Relaxed structures from a DFT study of interstitial H near the interface of Al2O3 on 4H-SiC(0001)

They can include metastable forms and reference structures, such as a clean host or a free molecule. Learned potentials proposed many of the starting structures, and made any amorphous part.

A periodic cell (Al50C75H5O81Si75, net moment 1 μB), relaxed in r2SCAN:
286
Lattice="11.0974 0 0 -0.4268 11.0892 0 0.2194 0.2714 24.2736" pbc="T T T"
C 8.162 0.796 0.114
C 10.312 3.078 0.214
C 7.3 3.747 0.204
C 4.266 4.44 0.165
C 6.465 6.658 0.218
C 0.418 8.211 0.188
C 5.563 9.631 0.17
C 0.042 0.095 0.274
C 5.158 1.523 0.304
C 3.411 7.52 0.275
C 8.655 8.914 0.258
C 2.569 10.483 0.267
C 2.199 2.338 0.357
C 1.274 5.235 0.361
C 9.442 5.982 0.414
Si 6.468 0.267 0.791
Si 8.591 2.521 0.781
Si 5.595 3.275 0.832
Si 4.724 6.19 0.758
Si 6.869 8.402 0.783
Si 8.982 10.682 0.847
Si 0.446 1.843 0.876
Si 7.713 5.451 0.892
Si 1.683 7.019 0.855
Si 3.906 9.213 0.897
Si 0.858 9.894 0.87
Si 3.477 1.077 0.972
Si 2.626 4.057 0.989
Si 10.686 4.74 1.038
Si 9.898 7.701 0.974
C 6.447 0.312 2.712
C 8.58 2.535 2.715
C 5.581 3.284 2.739
C 4.712 6.239 2.697
C 6.882 8.453 2.704
C 9.004 10.683 2.744
C 3.451 1.074 2.815
C 0.472 1.818 2.77
C 2.596 4.038 2.835
C 7.71 5.485 2.777
C 1.725 6.981 2.763
C 9.86 7.721 2.828
C 3.866 9.22 2.768
C 0.891 9.94 2.761
C 10.695 4.755 2.87
Si 1.736 0.573 3.411
Si 9.848 1.318 3.385
Si 6.872 2.045 3.354
Si 3.893 2.804 3.428
Si 8.974 4.25 3.423
Si 5.997 5.011 3.379
Si 3.023 5.775 3.406
Si 8.138 7.218 3.394
Si 5.162 7.963 3.35
Si 2.162 8.706 3.401
Si 10.277 9.455 3.409
Si 7.295 10.179 3.364
Si 4.323 10.927 3.404
Si 0.888 3.527 3.452
Si 0.035 6.492 3.45
C 1.736 0.582 5.299
C 9.844 1.328 5.283
C 6.858 2.061 5.26
C 3.876 2.804 5.31
C 0.885 3.537 5.326
C 8.979 4.274 5.307
C 5.993 5.023 5.276
C 3.015 5.771 5.295
C 0.027 6.498 5.324
C 8.132 7.237 5.283
C 5.148 7.977 5.258
C 2.158 8.714 5.29
C 10.274 9.465 5.296
C 7.286 10.191 5.262
C 4.302 10.935 5.287
Si 6.436 0.34 5.899
Si 3.445 1.076 5.928
Si 0.453 1.811 5.932
Si 8.555 2.553 5.919
Si 5.587 3.298 5.917
Si 2.593 4.044 5.933
Si 10.691 4.771 5.941
Si 7.699 5.517 5.917
Si 4.722 6.259 5.913
Si 1.731 6.994 5.936
Si 9.837 7.74 5.923
Si 6.853 8.471 5.897
Si 3.865 9.211 5.912
Si 0.884 9.948 5.932
Si 8.987 10.693 5.912
C 6.427 0.344 7.775
C 3.442 1.086 7.809
C 0.454 1.815 7.808
C 8.55 2.563 7.802
C 5.589 3.308 7.803
C 2.59 4.05 7.809
C 10.687 4.778 7.819
C 7.702 5.534 7.798
C 4.718 6.265 7.795
C 1.722 6.992 7.812
C 9.831 7.75 7.8
C 6.846 8.48 7.776
C 3.852 9.22 7.801
C 0.884 9.945 7.814
C 8.984 10.699 7.796
Si 8.119 0.838 8.432
Si 5.155 1.579 8.437
Si 2.163 2.327 8.442
Si 10.258 3.045 8.437
Si 4.301 4.539 8.44
Si 9.405 6.032 8.445
Si 6.419 6.767 8.439
Si 3.425 7.491 8.438
Si 8.54 8.979 8.435
Si 5.566 9.711 8.412
Si 10.699 11.175 8.442
Si 7.291 3.824 8.456
Si 1.298 5.269 8.462
Si 0.438 8.224 8.456
Si 2.575 10.466 8.479
C 8.104 0.839 10.315
C 5.171 1.591 10.31
C 2.167 2.347 10.317
C 10.25 3.035 10.314
C 4.309 4.535 10.328
C 9.409 6.053 10.314
C 6.411 6.787 10.325
C 3.405 7.49 10.312
C 0.43 8.212 10.342
C 8.522 8.992 10.325
C 5.551 9.711 10.275
C 10.704 11.162 10.322
C 7.311 3.86 10.363
C 1.287 5.259 10.361
C 2.568 10.491 10.399
Si 0.469 1.812 10.897
Si 8.541 2.554 10.917
Si 5.621 3.312 10.922
Si 10.648 4.775 10.944
Si 4.711 6.277 10.938
Si 3.853 9.217 10.917
Si 8.976 10.715 10.919
Si 6.4 0.316 10.962
Si 3.468 1.163 11.024
Si 2.598 4.058 10.959
Si 7.723 5.624 11.025
Si 1.712 6.976 10.972
Si 9.807 7.766 10.97
Si 6.805 8.508 10.955
Si 0.869 9.914 11.003
H 0.51 1.764 12.368
H 4.7 6.271 12.425
O 10.482 4.733 12.525
O 3.938 9.175 12.521
O 9.057 10.773 12.547
O 6.337 0.153 12.582
O 3.529 1.506 12.595
O 8.465 2.473 12.574
O 5.691 3.264 12.573
O 2.765 4.129 12.617
O 7.793 5.943 12.62
O 1.763 6.93 12.616
O 9.619 7.947 12.616
O 6.715 8.543 12.642
O 0.778 9.644 12.63
Al 4.111 2.927 13.532
Al 5.364 9.718 13.457
Al 8.01 7.51 13.569
Al 10.139 9.405 13.736
Al 9.629 1.029 13.777
Al 6.952 2.436 13.809
Al 9.469 4.045 13.759
Al 1.836 8.372 13.804
Al 2.548 5.351 13.988
O 10.429 2.587 14.145
O 10.526 11.074 14.422
O 7.819 3.838 14.57
H 4.811 8.524 14.588
O 8.562 9.004 14.616
O 2.542 9.896 14.592
O 8.063 1.098 14.657
O 5.318 2.145 14.664
O 3.953 4.387 14.716
O 2.754 6.967 14.775
O 0.279 8.506 14.81
Al 1.17 11.037 14.862
O 2.078 1.633 14.99
O 1.274 4.486 15.01
Al 0.765 2.745 15.144
O 9.815 5.226 15.091
O 7.651 6.846 15.247
O 5.34 10.621 15.163
Al 7.981 5.164 15.748
Al 3.913 9.489 15.801
Al 6.841 11.262 15.879
Al 0.176 5.46 16.03
Al 4.853 1.263 16.107
Al 8.151 8.394 16.255
Al 4.486 4.318 16.392
Al 2.89 7.098 16.536
Al 0.402 8.536 16.648
O 0.608 10.578 16.595
O 10.946 2.305 16.669
O 6.282 4.386 16.75
O 1.017 6.8 16.776
O 2.338 8.795 16.84
O 6.456 1.381 16.946
O 4.542 7.881 16.889
O 3.546 11.01 16.868
O 7.458 10.036 16.971
O 4.131 2.685 17.073
O 9.704 8.397 17.167
O 8.907 5.044 17.34
O 3.292 5.438 17.266
Al 0.292 0.841 17.549
Al 6.865 2.952 17.695
O 0.362 4.615 17.657
O 7.31 7.434 17.735
Al 2.053 10.393 17.723
Al 10.052 3.516 17.777
O 8.541 2.596 18.114
Al 5.641 7.736 18.227
O 1.919 1.042 18.302
Al 1.897 5.149 18.385
Al 8.668 6.467 18.365
Al 3.322 2.086 18.506
O 0.576 9 18.621
O 9.719 11.185 18.59
Al 7.132 10.285 18.73
O 5.575 9.439 18.921
Al 9.915 9.044 18.979
O 2.415 3.515 19.177
O 10.637 2.601 19.281
O 2.722 9.96 19.284
Al 9.182 1.434 19.411
O 6.176 3.44 19.361
O 9.834 7.218 19.445
O 4.622 1.156 19.456
O 5.375 6.425 19.534
O 7.39 0.786 19.597
O 8.214 9.281 19.643
Al 4.319 10.442 19.642
O 1.722 6.404 19.676
O 8.143 5.498 19.779
Al 1.807 8.406 19.788
Al 6.489 5.089 19.945
Al 1.049 2.823 20.092
Al 5.947 2.008 20.427
O 3.387 8.113 20.609
Al 9.44 6.27 20.929
O 1.541 1.339 21.017
Al 4.435 6.87 21.04
O 10.223 9.664 20.997
O 9.631 1.126 21.216
O 0.718 4.158 21.187
Al 1.523 5.802 21.406
Al 8.52 9.17 21.425
O 4.506 10.323 21.422
Al 11.179 0.245 21.472
O 1.383 9.098 21.492
O 4.441 2.538 21.598
O 3.435 5.461 21.606
O 11.039 6.831 21.739
O 8.296 7.379 21.741
O 7.214 2.328 21.794
O 6.452 5.129 21.791
O 5.724 7.867 21.855
O 9.266 4.671 22.017
Al 3.032 9.324 22.015
O 7.265 10.343 21.98
Al 3.004 1.433 22.096
Al 8.26 0.928 22.367
Al 7.668 3.944 22.508
Al -0.003 8.531 22.481
Al 5.742 9.589 22.474
Al 3.955 4.051 22.597
Al 6.88 6.773 22.564
Al 10.863 4.182 22.714
O 2.759 10.96 23.031
O 0.404 0.388 23.136
O 3.517 8.059 23.131
O 9.356 9.162 23.131
O 2.611 2.809 23.162
O 1.236 5.247 23.216
H 5.352 1.787 23.484
H 9.716 6.298 23.601

A periodic cell (Al50C75H5O81Si75, charge +1), relaxed in r2SCAN:
286
Lattice="11.0974 0 0 -0.4268 11.0892 0 0.2194 0.2714 24.2736" pbc="T T T"
C 8.168 0.775 0.111
C 10.314 3.058 0.225
C 7.302 3.726 0.211
C 4.263 4.416 0.171
C 6.477 6.637 0.229
C 0.431 8.176 0.206
C 5.576 9.603 0.191
C 0.07 0.079 0.304
C 5.165 1.491 0.294
C 3.424 7.482 0.286
C 8.679 8.903 0.251
C 2.578 10.418 0.346
C 2.214 2.288 0.354
C 1.28 5.204 0.382
C 9.449 5.956 0.428
Si 6.471 0.244 0.794
Si 8.588 2.501 0.786
Si 5.591 3.247 0.825
Si 4.73 6.159 0.765
Si 6.884 8.379 0.787
Si 8.986 10.666 0.833
Si 0.441 1.842 0.911
Si 7.717 5.426 0.902
Si 1.699 6.983 0.87
Si 3.922 9.166 0.923
Si 0.867 9.846 0.915
Si 3.505 1.037 0.984
Si 2.633 4.027 0.986
Si 9.904 7.676 0.983
Si 10.694 4.72 1.059
C 6.459 0.28 2.719
C 8.59 2.502 2.725
C 5.592 3.247 2.743
C 4.728 6.203 2.709
C 6.902 8.419 2.712
C 9.023 10.655 2.739
C 3.466 1.037 2.828
C 0.486 1.788 2.788
C 2.608 3.998 2.839
C 7.723 5.45 2.791
C 1.741 6.945 2.778
C 9.871 7.687 2.84
C 3.884 9.178 2.791
C 0.896 9.901 2.792
C 10.707 4.721 2.889
Si 1.751 0.537 3.422
Si 9.857 1.287 3.394
Si 6.881 2.011 3.36
Si 3.906 2.769 3.433
Si 8.985 4.215 3.434
Si 6.008 4.973 3.385
Si 3.04 5.735 3.411
Si 8.151 7.182 3.405
Si 5.181 7.923 3.361
Si 2.179 8.666 3.417
Si 10.284 9.42 3.421
Si 7.309 10.146 3.365
Si 4.338 10.889 3.413
Si 0.905 3.498 3.466
Si 0.05 6.459 3.461
C 1.753 0.538 5.31
C 9.863 1.286 5.296
C 6.875 2.015 5.275
C 3.895 2.761 5.32
C 0.906 3.493 5.341
C 8.999 4.228 5.323
C 6.013 4.977 5.29
C 3.037 5.723 5.31
C 0.049 6.454 5.338
C 8.151 7.191 5.301
C 5.172 7.929 5.274
C 2.179 8.668 5.309
C 10.288 9.421 5.308
C 7.306 10.147 5.272
C 4.32 10.889 5.301
Si 6.455 0.291 5.907
Si 3.465 1.032 5.927
Si 0.474 1.767 5.939
Si 8.572 2.507 5.928
Si 5.606 3.254 5.922
Si 2.616 3.995 5.943
Si 10.712 4.725 5.948
Si 7.719 5.468 5.925
Si 4.744 6.211 5.923
Si 1.757 6.944 5.946
Si 9.859 7.692 5.927
Si 6.874 8.425 5.908
Si 3.891 9.161 5.917
Si 0.901 9.9 5.932
Si 9.006 10.65 5.916
C 6.444 0.289 7.797
C 3.462 1.033 7.814
C 0.478 1.765 7.825
C 8.568 2.51 7.823
C 5.609 3.259 7.816
C 2.614 3.992 7.833
C 10.713 4.724 7.833
C 7.728 5.477 7.816
C 4.744 6.212 7.82
C 1.755 6.936 7.833
C 9.862 7.695 7.808
C 6.87 8.429 7.803
C 3.883 9.162 7.814
C 0.904 9.893 7.819
C 9.005 10.652 7.806
Si 8.138 0.782 8.438
Si 5.174 1.531 8.427
Si 10.281 2.991 8.443
Si 9.435 5.975 8.445
Si 6.45 6.703 8.445
Si 8.581 8.925 8.424
Si 5.587 9.657 8.432
Si 10.722 11.123 8.438
Si 2.19 2.265 8.452
Si 7.308 3.767 8.467
Si 4.325 4.484 8.45
Si 1.325 5.211 8.468
Si 3.458 7.437 8.455
Si 0.472 8.165 8.451
Si 2.606 10.401 8.45
C 8.116 0.775 10.338
C 5.175 1.542 10.305
C 10.268 2.976 10.327
C 9.447 5.993 10.319
C 0.478 8.152 10.349
C 8.575 8.932 10.317
C 5.573 9.649 10.342
C 10.726 11.107 10.327
C 2.198 2.268 10.365
C 7.318 3.795 10.398
C 4.327 4.479 10.354
C 1.319 5.191 10.381
C 6.452 6.713 10.353
C 3.445 7.432 10.356
C 2.605 10.41 10.358
Si 0.474 1.754 10.911
Si 8.556 2.496 10.915
Si 5.617 3.254 10.949
Si 6.868 8.436 10.878
Si 8.999 10.659 10.912
Si 6.4 0.286 10.963
Si 3.486 1.049 10.959
Si 2.619 3.99 10.964
Si 10.675 4.715 10.951
Si 7.774 5.551 11.032
Si 4.744 6.212 10.957
Si 1.744 6.906 10.978
Si 9.861 7.706 10.958
Si 3.863 9.151 10.958
Si 0.904 9.869 10.957
H 0.496 1.707 12.386
O 10.52 4.674 12.534
H 4.731 6.201 12.45
O 6.2 0.23 12.6
O 3.638 1.125 12.633
O 8.457 2.407 12.579
O 5.606 3.153 12.621
O 2.769 3.998 12.644
O 7.909 5.826 12.648
O 1.831 6.86 12.642
O 9.745 7.888 12.617
O 6.91 8.393 12.61
O 3.774 9.231 12.612
O 0.883 9.661 12.602
O 9.05 10.71 12.554
H 6.814 9.282 12.998
Al 4.238 10.817 13.494
Al 3.971 2.852 13.595
Al 8.209 7.372 13.602
Al 9.414 4.062 13.734
Al 2.01 8.469 13.694
Al 10.205 9.432 13.699
Al 9.578 1.039 13.758
Al 6.919 2.371 13.771
Al 2.571 5.419 13.942
O 10.366 2.6 14.171
O 10.522 11.123 14.388
O 7.963 1.018 14.605
O 5.124 1.882 14.636
O 7.766 3.783 14.57
O 8.68 8.912 14.594
O 2.727 10.149 14.589
O 3.936 4.37 14.742
O 2.898 7.084 14.733
O 2.103 1.729 14.836
O 0.471 8.729 14.782
Al 1.139 11.099 14.87
O 1.269 4.573 14.958
Al 0.755 2.823 15.079
O 9.77 5.251 15.063
O 5.209 10.362 15.088
O 7.63 6.825 15.244
Al 7.907 5.133 15.751
Al 6.67 11.183 15.789
Al 0.15 5.521 15.987
Al 3.867 9.603 16.062
Al 8.148 8.399 16.238
Al 4.724 1.431 16.287
Al 4.45 4.418 16.43
Al 2.863 7.172 16.499
O 11.036 2.397 16.648
O 1.002 6.903 16.645
Al 0.403 8.631 16.62
O 0.639 10.713 16.603
O 6.256 4.384 16.69
O 4.554 7.996 16.831
O 2.34 8.897 16.838
O 6.394 1.393 16.872
O 7.374 10.019 16.897
O 3.517 11.119 16.994
O 9.719 8.488 17.13
O 4.059 2.815 17.181
O 8.865 5.056 17.324
O 3.262 5.544 17.273
Al 0.296 0.956 17.587
O 0.338 4.725 17.628
Al 6.894 2.952 17.657
Al 10.049 3.573 17.734
O 7.293 7.451 17.715
Al 1.98 10.471 17.845
O 8.573 2.572 17.965
Al 5.629 7.79 18.235
O 1.91 1.125 18.379
Al 1.869 5.195 18.416
Al 8.636 6.469 18.369
O 0.598 9.075 18.601
O 9.749 11.224 18.591
Al 3.311 2.173 18.666
Al 7.109 10.305 18.684
O 5.53 9.498 18.91
Al 9.909 9.067 18.964
O 10.594 2.653 19.24
O 2.347 3.588 19.223
O 6.263 3.498 19.276
O 2.725 10.015 19.346
Al 9.139 1.456 19.354
O 9.834 7.236 19.406
O 7.424 0.802 19.49
O 4.638 1.242 19.52
O 5.356 6.467 19.529
O 8.187 9.287 19.589
O 1.681 6.456 19.676
Al 4.321 10.527 19.728
O 8.137 5.528 19.781
Al 1.794 8.439 19.823
Al 6.474 5.125 19.965
Al 0.977 2.856 20.114
Al 5.894 2.209 20.484
O 3.369 8.133 20.618
Al 9.436 6.288 20.921
O 10.187 9.64 20.927
O 1.339 1.312 20.987
Al 4.423 6.904 21.08
O 9.563 1.132 21.192
O 0.672 4.183 21.204
Al 1.518 5.817 21.428
Al 8.488 9.175 21.389
Al 10.601 11.294 21.378
O 4.714 3.01 21.487
O 1.354 9.123 21.517
O 4.495 10.315 21.48
O 3.377 5.54 21.641
O 11.032 6.836 21.734
O 8.314 7.412 21.741
O 7.267 2.359 21.762
O 6.496 5.202 21.793
O 5.742 7.886 21.857
O 9.249 4.706 22.026
Al 3.028 9.315 22.044
O 7.251 10.349 21.962
Al 8.213 0.942 22.365
Al 7.648 3.968 22.515
Al 0.001 8.489 22.52
Al 5.74 9.593 22.5
Al 2.13 1.147 22.569
Al 3.957 4.09 22.571
Al 6.901 6.799 22.576
Al 10.829 4.221 22.741
O 0.511 0.495 23.09
O 2.635 2.738 23.114
O 3.528 8.034 23.136
O 9.398 9.22 23.108
O 2.69 10.86 23.106
O 1.216 5.242 23.232
H 5.299 1.762 23.472
H 9.715 6.272 23.614

A periodic cell (Al50C75H5O81Si75, charge +1), relaxed in HSE06:
286
Lattice="11.0974 0 0 -0.4268 11.0892 0 0.2194 0.2714 24.2736" pbc="T T T"
C 8.166 0.781 0.117
C 10.314 3.067 0.232
C 7.301 3.732 0.218
C 4.263 4.423 0.184
C 6.478 6.644 0.238
C 0.429 8.183 0.212
C 8.681 8.909 0.248
C 5.577 9.609 0.201
C 0.07 0.087 0.301
C 5.165 1.499 0.306
C 3.424 7.493 0.29
C 2.577 10.426 0.34
C 2.215 2.295 0.352
C 1.278 5.21 0.378
C 9.449 5.961 0.436
Si 6.472 0.25 0.803
Si 8.588 2.508 0.794
Si 5.591 3.253 0.837
Si 4.729 6.169 0.776
Si 6.888 8.387 0.796
Si 8.988 10.672 0.839
Si 0.443 1.848 0.918
Si 7.718 5.431 0.911
Si 1.7 6.988 0.875
Si 3.92 9.175 0.931
Si 0.867 9.855 0.922
Si 3.503 1.043 0.992
Si 2.63 4.032 0.995
Si 9.903 7.683 0.99
Si 10.696 4.727 1.067
C 6.461 0.286 2.726
C 8.591 2.508 2.728
C 4.729 6.21 2.715
C 6.904 8.426 2.718
C 9.024 10.661 2.743
C 3.466 1.043 2.836
C 0.487 1.794 2.793
C 5.593 3.254 2.751
C 2.608 4.004 2.845
C 7.723 5.456 2.797
C 1.742 6.951 2.781
C 9.872 7.693 2.846
C 3.885 9.186 2.798
C 0.896 9.908 2.797
C 10.708 4.727 2.896
Si 1.752 0.543 3.426
Si 9.858 1.293 3.397
Si 6.882 2.017 3.364
Si 3.907 2.775 3.438
Si 8.986 4.221 3.437
Si 6.009 4.98 3.389
Si 3.041 5.741 3.415
Si 8.152 7.188 3.408
Si 5.182 7.931 3.364
Si 2.179 8.672 3.42
Si 10.285 9.426 3.424
Si 7.311 10.152 3.368
Si 4.339 10.896 3.418
Si 0.906 3.503 3.47
Si 0.052 6.465 3.464
C 1.754 0.543 5.313
C 9.865 1.292 5.297
C 6.877 2.021 5.275
C 3.897 2.767 5.323
C 0.907 3.499 5.344
C 9 4.233 5.324
C 6.014 4.984 5.29
C 3.038 5.728 5.311
C 0.051 6.46 5.34
C 8.153 7.197 5.301
C 5.173 7.935 5.274
C 2.18 8.673 5.31
C 10.289 9.428 5.31
C 7.307 10.154 5.273
C 4.322 10.895 5.304
Si 6.456 0.297 5.905
Si 3.466 1.038 5.927
Si 0.476 1.772 5.939
Si 8.573 2.512 5.928
Si 5.609 3.26 5.921
Si 2.617 4.001 5.943
Si 10.714 4.731 5.947
Si 7.721 5.474 5.923
Si 4.745 6.217 5.921
Si 1.758 6.95 5.945
Si 9.861 7.698 5.925
Si 6.876 8.432 5.906
Si 3.892 9.166 5.915
Si 0.903 9.906 5.931
Si 9.007 10.656 5.915
C 6.446 0.294 7.793
C 3.465 1.038 7.812
C 0.48 1.77 7.824
C 8.57 2.515 7.819
C 5.612 3.264 7.813
C 2.616 3.997 7.831
C 10.715 4.73 7.831
C 7.73 5.483 7.811
C 4.745 6.217 7.815
C 1.756 6.94 7.831
C 9.864 7.7 7.804
C 6.872 8.435 7.798
C 3.883 9.167 7.811
C 0.907 9.898 7.817
C 9.007 10.658 7.803
Si 8.14 0.787 8.434
Si 5.177 1.536 8.422
Si 2.193 2.27 8.45
Si 10.282 2.996 8.437
Si 4.327 4.489 8.444
Si 9.437 5.981 8.439
Si 6.452 6.709 8.435
Si 3.459 7.443 8.448
Si 0.474 8.17 8.447
Si 8.582 8.931 8.417
Si 5.588 9.662 8.425
Si 2.608 10.407 8.447
Si 10.724 11.127 8.433
Si 7.312 3.773 8.462
Si 1.327 5.216 8.467
C 8.116 0.779 10.332
C 5.179 1.547 10.298
C 10.27 2.98 10.318
C 4.332 4.483 10.344
C 9.449 6 10.312
C 6.453 6.718 10.336
C 3.446 7.437 10.345
C 0.48 8.156 10.342
C 8.577 8.937 10.307
C 5.574 9.652 10.331
C 10.729 11.11 10.319
C 2.201 2.273 10.361
C 7.325 3.803 10.39
C 1.32 5.195 10.379
C 2.607 10.418 10.354
Si 0.476 1.758 10.899
Si 8.559 2.5 10.908
Si 5.626 3.259 10.933
Si 10.672 4.718 10.942
Si 4.747 6.218 10.94
Si 9.862 7.712 10.948
Si 6.87 8.44 10.863
Si 3.864 9.157 10.946
Si 9.003 10.664 10.901
Si 6.399 0.287 10.954
Si 3.491 1.057 10.955
Si 2.626 3.996 10.956
Si 7.775 5.562 11.021
Si 1.747 6.912 10.972
Si 0.906 9.872 10.95
H 0.492 1.71 12.374
H 4.739 6.21 12.432
O 10.503 4.669 12.522
O 9.056 10.712 12.54
O 6.195 0.217 12.586
O 3.652 1.139 12.629
O 8.463 2.405 12.572
O 5.627 3.159 12.605
O 2.792 4.006 12.635
O 7.896 5.851 12.629
O 1.837 6.868 12.633
O 9.744 7.895 12.606
O 6.911 8.403 12.592
O 3.772 9.234 12.598
O 0.882 9.66 12.593
H 6.81 9.291 12.97
Al 4.233 10.814 13.479
Al 4.016 2.875 13.571
Al 8.205 7.379 13.588
Al 9.578 1.028 13.75
Al 9.432 4.038 13.737
Al 2.013 8.468 13.683
Al 10.203 9.43 13.687
Al 6.933 2.379 13.769
Al 2.578 5.408 13.944
O 10.377 2.579 14.166
O 10.508 11.108 14.389
O 7.961 1.018 14.596
O 5.145 1.911 14.633
O 7.781 3.787 14.559
O 8.682 8.906 14.584
O 2.73 10.134 14.581
O 3.948 4.371 14.736
O 2.897 7.073 14.725
O 0.481 8.753 14.779
O 2.082 1.682 14.86
Al 1.122 11.06 14.877
O 1.28 4.548 14.955
Al 0.759 2.794 15.086
O 9.791 5.214 15.073
O 5.194 10.389 15.089
O 7.661 6.817 15.239
Al 7.94 5.129 15.747
Al 6.668 11.19 15.785
Al 0.169 5.496 15.99
Al 3.857 9.607 16.057
Al 8.16 8.397 16.231
Al 4.727 1.423 16.271
Al 4.459 4.405 16.426
Al 2.862 7.167 16.489
O 1 6.897 16.625
Al 0.406 8.628 16.619
O 0.629 10.697 16.617
O 11.032 2.39 16.656
O 6.263 4.371 16.69
O 4.549 8.002 16.827
O 2.336 8.891 16.833
O 6.396 1.393 16.868
O 7.375 10.017 16.884
O 3.511 11.119 16.991
O 9.724 8.483 17.133
O 4.063 2.804 17.177
O 8.88 5.065 17.329
O 3.266 5.538 17.268
Al 0.3 0.952 17.595
O 0.355 4.716 17.632
Al 6.893 2.947 17.667
Al 10.057 3.571 17.741
O 7.294 7.456 17.707
Al 1.979 10.461 17.847
O 8.576 2.583 17.977
Al 5.631 7.797 18.227
O 1.912 1.111 18.388
Al 1.884 5.182 18.422
Al 8.638 6.479 18.369
O 0.603 9.066 18.611
O 9.755 11.221 18.596
Al 3.313 2.157 18.658
Al 7.121 10.3 18.675
O 5.538 9.499 18.91
Al 9.914 9.066 18.965
O 10.602 2.646 19.244
O 2.352 3.572 19.226
O 6.261 3.506 19.285
O 2.738 10.001 19.34
Al 9.144 1.449 19.353
O 9.832 7.241 19.411
O 7.441 0.793 19.474
O 4.64 1.243 19.534
O 5.359 6.475 19.529
O 8.198 9.291 19.592
O 1.692 6.444 19.68
Al 4.327 10.523 19.734
O 8.136 5.543 19.78
Al 1.797 8.438 19.834
Al 6.478 5.135 19.969
Al 0.98 2.853 20.124
Al 5.876 2.233 20.499
O 3.364 8.129 20.635
Al 9.431 6.297 20.924
O 10.188 9.643 20.949
O 1.332 1.315 21.007
Al 4.426 6.905 21.082
O 9.557 1.13 21.199
O 0.677 4.179 21.218
Al 1.519 5.815 21.43
Al 8.486 9.181 21.395
Al 10.594 11.299 21.396
O 4.705 3.022 21.504
O 1.356 9.122 21.525
O 4.49 10.309 21.487
O 3.378 5.548 21.654
O 11.033 6.836 21.736
O 8.312 7.419 21.746
O 7.26 2.361 21.764
O 6.5 5.206 21.795
O 5.74 7.882 21.865
O 9.247 4.714 22.029
O 7.244 10.348 21.968
Al 3.026 9.313 22.056
Al 8.204 0.943 22.368
Al 7.648 3.972 22.52
Al -0.004 8.493 22.524
Al 5.733 9.587 22.511
Al 2.123 1.149 22.587
Al 3.958 4.101 22.587
Al 6.903 6.801 22.584
Al 10.826 4.24 22.75
O 0.508 0.497 23.108
O 2.636 2.735 23.139
O 9.388 9.218 23.125
O 2.686 10.863 23.123
O 1.215 5.253 23.244
O 3.545 8.056 23.158
H 5.3 1.774 23.486
H 9.714 6.277 23.621
